Relaxed structures: Fm-3m NaCl(100) on Pmc21 AlInN2(010) [wurtzite (10-10)]

6 cells of NaCl(100) on 5 of AlInN2(010), with [001] along [001]; the film is strained by −1.3% and −3.3% in the plane and +1.1% along its normal. The learned potential PET-MAD placed the film on the substrate, for up to three pairs of terminations. DFT then relaxed up to 6 Å on each side of the interface, with the rest of the substrate held and the rest of the film rigid, and the same atoms of each slab alone.

The interface (40 Al, 42 Cl, 40 In, 80 N and 42 Na atoms), relaxed in r2SCAN+rVV10:
244
Lattice="0 5.3682 0 -16.4402 0 0 0 0 56" pbc="T T F"
N -13.153 3.134 7.512
N -9.864 3.134 7.512
N -6.577 3.134 7.512
N -3.288 3.134 7.512
N 0 3.134 7.512
In -13.154 5.17 7.67
In -9.866 5.17 7.67
In -6.578 5.17 7.67
In -3.29 5.17 7.67
In -0.002 5.17 7.67
Al -14.796 2.661 8.295
Al -11.508 2.661 8.295
Al -8.22 2.661 8.295
Al -4.932 2.661 8.295
Al -1.644 2.661 8.295
N -14.798 0.783 8.534
N -11.51 0.783 8.534
N -8.222 0.783 8.534
N -4.934 0.783 8.534
N -1.646 0.783 8.534
N -14.797 3.475 10.059
N -11.509 3.475 10.059
N -8.221 3.475 10.059
N -4.933 3.475 10.059
N -1.645 3.475 10.059
Al -14.796 5.346 10.275
Al -11.508 5.346 10.275
Al -8.22 5.346 10.275
Al -4.932 5.346 10.275
Al -1.644 5.346 10.275
N -13.153 0.509 11.09
N -9.865 0.509 11.09
N -6.577 0.509 11.09
N -3.289 0.509 11.09
N -0.001 0.509 11.09
In -13.153 2.694 11.154
In -9.865 2.694 11.154
In -6.577 2.694 11.154
In -3.289 2.694 11.154
In -0.001 2.694 11.154
In -13.152 5.364 13.185
In -9.864 5.364 13.185
In -6.576 5.364 13.185
In -3.288 5.364 13.185
In 0 5.364 13.185
N -13.152 3.183 13.264
N -9.864 3.183 13.264
N -6.576 3.183 13.264
N -3.288 3.183 13.264
N 0 3.183 13.264
Al -14.796 2.673 14.128
Al -11.508 2.673 14.128
Al -8.22 2.673 14.128
Al -4.932 2.673 14.128
Al -1.644 2.673 14.128
N -14.796 0.796 14.28
N -11.508 0.796 14.28
N -8.22 0.796 14.28
N -4.932 0.796 14.28
N -1.644 0.796 14.28
N -14.796 3.481 15.824
N -11.508 3.481 15.824
N -8.22 3.481 15.824
N -4.932 3.481 15.824
N -1.644 3.481 15.824
Al -14.796 5.357 15.976
Al -11.508 5.357 15.976
Al -8.22 5.357 15.976
Al -4.932 5.357 15.976
Al -1.644 5.357 15.976
N -13.152 0.499 16.84
N -9.864 0.499 16.84
N -6.576 0.499 16.84
N -3.288 0.499 16.84
N 0 0.499 16.84
In -13.152 2.68 16.92
In -9.864 2.68 16.92
In -6.576 2.68 16.92
In -3.288 2.68 16.92
In 0 2.68 16.92
In -13.152 5.364 18.947
In -9.864 5.364 18.947
In -6.576 5.364 18.947
In -3.288 5.364 18.947
In 0 5.364 18.947
N -13.152 3.183 19.026
N -9.864 3.183 19.026
N -6.576 3.183 19.026
N -3.288 3.183 19.026
N 0 3.183 19.026
Al -14.796 2.673 19.89
Al -11.508 2.673 19.89
Al -8.22 2.673 19.89
Al -4.932 2.673 19.89
Al -1.644 2.673 19.89
N -14.796 0.796 20.043
N -11.508 0.796 20.043
N -8.22 0.796 20.043
N -4.932 0.796 20.043
N -1.644 0.796 20.043
N -14.796 3.481 21.586
N -11.508 3.481 21.586
N -8.22 3.481 21.586
N -4.932 3.481 21.586
N -1.644 3.481 21.586
Al -14.796 5.357 21.739
Al -11.508 5.357 21.739
Al -8.22 5.357 21.739
Al -4.932 5.357 21.739
Al -1.644 5.357 21.739
N -13.152 0.499 22.602
N -9.864 0.499 22.602
N -6.576 0.499 22.602
N -3.288 0.499 22.602
N 0 0.499 22.602
In -13.152 2.68 22.682
In -9.864 2.68 22.682
In -6.576 2.68 22.682
In -3.288 2.68 22.682
In 0 2.68 22.682
In -16.438 0.011 24.724
In -13.14 0.014 24.724
In -9.881 0.008 24.716
In -6.556 0.009 24.716
In -3.301 0.013 24.723
N -16.438 3.192 24.785
N -13.139 3.198 24.785
N -9.878 3.194 24.779
N -6.558 3.194 24.779
N -3.301 3.197 24.785
Al -14.78 2.672 25.607
Al -11.512 2.668 25.639
Al -8.217 2.673 25.575
Al -4.928 2.667 25.645
Al -1.658 2.672 25.603
N -14.785 0.801 25.799
N -11.506 0.796 25.838
N -8.219 0.805 25.753
N -4.932 0.795 25.84
N -1.652 0.802 25.792
N -14.777 3.483 27.33
N -8.217 3.485 27.274
N -1.661 3.484 27.322
N -11.507 3.478 27.386
N -4.933 3.477 27.394
Al -8.216 5.359 27.479
Al -1.659 5.364 27.545
Al -4.937 0 27.614
Al -14.779 5.364 27.556
Al -11.502 5.367 27.61
In -9.826 2.529 28.225
In -0.002 2.512 28.156
N -0.002 0.466 28.311
In -6.614 2.537 28.251
In -13.162 2.562 28.335
In -3.272 2.561 28.331
N -13.156 0.475 28.401
N -9.817 0.465 28.358
N -6.62 0.468 28.361
N -3.277 0.475 28.397
Na -8.159 0.314 30.466
Na -13.582 0.322 30.805
Na -2.715 0.32 30.776
Cl -8.131 3.01 30.765
Cl -2.707 3.028 30.941
Cl -13.586 3.03 30.959
Cl -16.36 0.374 31.709
Cl -10.877 0.381 31.67
Cl -5.413 0.383 31.66
Na -16.366 3.064 31.753
Na -10.843 3.071 31.753
Na -5.44 3.073 31.754
Na -16.362 0.374 34.417
Cl -13.617 0.369 34.384
Na -10.875 0.377 34.397
Cl -8.141 0.37 34.417
Na -5.407 0.378 34.39
Cl -2.665 0.369 34.385
Cl -16.362 3.058 34.441
Cl -10.878 3.06 34.435
Cl -5.404 3.061 34.436
Na -13.617 3.053 34.48
Na -8.14 3.054 34.502
Na -2.666 3.053 34.482
Cl -16.361 0.373 37.24
Na -13.621 0.373 37.24
Cl -10.881 0.373 37.24
Na -8.141 0.373 37.24
Cl -5.401 0.373 37.24
Na -2.661 0.373 37.24
Na -16.361 3.057 37.24
Cl -13.621 3.057 37.24
Na -10.881 3.057 37.24
Cl -8.141 3.057 37.24
Na -5.401 3.057 37.24
Cl -2.661 3.057 37.24
Na -16.361 0.373 40.047
Cl -13.621 0.373 40.047
Na -10.881 0.373 40.047
Cl -8.141 0.373 40.047
Na -5.401 0.373 40.047
Cl -2.661 0.373 40.047
Cl -16.361 3.057 40.047
Na -13.621 3.057 40.047
Cl -10.881 3.057 40.047
Na -8.141 3.057 40.047
Cl -5.401 3.057 40.047
Na -2.661 3.057 40.047
Cl -16.361 0.373 42.854
Na -13.621 0.373 42.854
Cl -10.881 0.373 42.854
Na -8.141 0.373 42.854
Cl -5.401 0.373 42.854
Na -2.661 0.373 42.854
Na -16.361 3.057 42.854
Cl -13.621 3.057 42.854
Na -10.881 3.057 42.854
Cl -8.141 3.057 42.854
Na -5.401 3.057 42.854
Cl -2.661 3.057 42.854
Cl -13.616 0.376 45.646
Cl -8.136 0.376 45.646
Cl -2.656 0.376 45.646
Cl -16.356 3.06 45.646
Cl -10.876 3.06 45.646
Cl -5.396 3.06 45.646
Na -16.349 0.379 45.678
Na -10.869 0.379 45.678
Na -5.389 0.379 45.678
Na -13.609 3.063 45.678
Na -8.129 3.063 45.678
Na -2.649 3.063 45.678
Na -13.616 0.376 48.408
Na -8.136 0.376 48.408
Na -2.655 0.376 48.408
Na -16.356 3.06 48.408
Na -10.876 3.06 48.408
Na -5.395 3.06 48.408
Cl -16.356 0.375 48.521
Cl -10.876 0.375 48.521
Cl -5.396 0.375 48.521
Cl -13.616 3.059 48.521
Cl -8.136 3.059 48.521
Cl -2.655 3.059 48.521

The strained slab of Fm-3m NaCl(100) alone (42 Cl and 42 Na atoms), relaxed in r2SCAN+rVV10:
84
Lattice="0 5.3682 0 -16.4402 0 0 0 0 30.24" pbc="T T F"
Cl -2.658 3.064 6.65
Cl -16.359 0.38 6.65
Cl -10.878 0.38 6.652
Cl -5.399 0.379 6.652
Cl -13.619 3.064 6.652
Cl -8.138 3.063 6.652
Na -13.618 0.382 6.769
Na -8.14 0.38 6.769
Na -2.66 0.382 6.767
Na -16.357 3.064 6.769
Na -10.879 3.066 6.769
Na -5.4 3.066 6.769
Na -16.359 0.38 9.478
Cl -13.619 0.38 9.52
Na -10.878 0.381 9.482
Cl -8.14 0.379 9.52
Na -5.399 0.38 9.481
Cl -2.66 0.38 9.52
Cl -16.36 3.064 9.519
Na -13.618 3.064 9.484
Cl -10.88 3.064 9.517
Na -8.14 3.064 9.479
Cl -5.399 3.063 9.519
Na -2.658 3.065 9.476
Cl -16.361 0.379 12.309
Na -13.621 0.379 12.309
Cl -10.881 0.379 12.309
Na -8.141 0.379 12.309
Cl -5.401 0.379 12.309
Na -2.661 0.379 12.309
Na -16.361 3.063 12.309
Cl -13.621 3.063 12.309
Na -10.881 3.063 12.309
Cl -8.141 3.063 12.309
Na -5.401 3.063 12.309
Cl -2.661 3.063 12.309
Na -16.361 0.379 15.116
Cl -13.621 0.379 15.116
Na -10.881 0.379 15.116
Cl -8.141 0.379 15.116
Na -5.401 0.379 15.116
Cl -2.661 0.379 15.116
Cl -16.361 3.063 15.116
Na -13.621 3.063 15.116
Cl -10.881 3.063 15.116
Na -8.141 3.063 15.116
Cl -5.401 3.063 15.116
Na -2.661 3.063 15.116
Cl -16.361 0.379 17.923
Na -13.621 0.379 17.923
Cl -10.881 0.379 17.923
Na -8.141 0.379 17.923
Cl -5.401 0.379 17.923
Na -2.661 0.379 17.923
Na -16.361 3.063 17.923
Cl -13.621 3.063 17.923
Na -10.881 3.063 17.923
Cl -8.141 3.063 17.923
Na -5.401 3.063 17.923
Cl -2.661 3.063 17.923
Na -16.349 0.385 20.747
Cl -13.616 0.381 20.715
Na -10.869 0.385 20.747
Cl -8.136 0.381 20.715
Na -5.389 0.385 20.747
Cl -2.656 0.381 20.715
Cl -16.356 3.065 20.715
Na -13.609 3.069 20.747
Cl -10.876 3.065 20.715
Na -8.129 3.069 20.747
Cl -5.396 3.065 20.715
Na -2.649 3.069 20.747
Na -13.616 0.381 23.477
Na -8.136 0.381 23.477
Na -2.656 0.381 23.477
Na -16.356 3.065 23.477
Na -10.876 3.065 23.477
Na -5.396 3.065 23.477
Cl -16.356 0.38 23.591
Cl -10.876 0.38 23.591
Cl -5.396 0.38 23.591
Cl -13.616 3.064 23.591
Cl -8.136 3.064 23.591
Cl -2.656 3.064 23.591
